Y6InBiCO (F-43m)

Y6InBiCO was modelled from Y3InO (Pm-3m; itself a constructed crystal) by replacing 50% of the In by Bi in an ordered pattern, then replacing 50% of the O by C in an ordered pattern.

How was it computed?
r2SCAN: meta-GGA DFT (our DFT code), gave the structure
HSE06: hybrid DFT (our DFT code), relaxed for itself

Computing times, on virtual CPUs of a shared AMD EPYC server
Method | k-points | One run
r2SCAN (our DFT code) | 6×6×6 | 38 s on 1 CPU
r2SCAN (VASP) | 6×6×6 | not given
SCAN (VASP) | 6×6×6 | not given
HSE06 (our DFT code) | 6×6×6 | 45 s on 8 CPUs
HSE12 (our DFT code) | 6×6×6 | 51 s on 8 CPUs
One run is the wall time to compute the 10-atom cell from scratch, at fixed geometry with those k-points, plus any analysis of its bands, orbitals and charges, which differs between methods.

The formation energy's elemental references include diamond-cubic C. HSE06 tends to make a metal's bands too wide and its moments too large, so a GGA is often nearer to measurement. The density of states is a broadened average over interpolated bands, and can be 20% or more from the value at the Fermi level itself.

Where are the atoms?
The crystal is cubic (F-43m). Its primitive cell in JSON:
{"lattice_angstrom": [[3.4263, 4.8455, 3.4263], [3.4263, 4.8455, -3.4263], [-3.4263, 4.8455, 3.4263]], "species": ["C", "O", "Y", "Y", "Y", "Y", "Y", "Y", "Bi", "In"], "fractional": [[0.5, 0.25, 0.75], [0.5, 0.75, 0.25], [0.0038, 0.4981, 0.9981], [0.9962, 0.0019, 0.5019], [0.5, 0.0019, 0.9981], [0.5, 0.4981, 0.5019], [0.5, 0.0019, 0.5019], [0.5, 0.4981, 0.9981], [0.0, 0.0, 0.0], [0.0, 0.5, 0.5]]}

What is known of its stability?
At 0 K, r2SCAN finds no imaginary vibration at the zone centre. Its r2SCAN energy of mixing from Y6InBiO2 and Y6InBiC2 in the Fm-3m structure is −25 meV/atom.

What does the calculation predict?
Formation energy (eV/atom): r2SCAN gives −1.168, HSE06 gives −1.108
Volume per atom (Å³): r2SCAN gives 22.75, HSE06 gives 22.63
Bulk modulus (GPa): HSE06 gives 83
Density of states within 0.4 eV of E_F (states/eV per atom): r2SCAN gives 0.61, HSE06 gives 0.52

It has no band gap in r2SCAN, and the states at the Fermi level are mainly Y d. It has none in HSE06 or HSE12 either.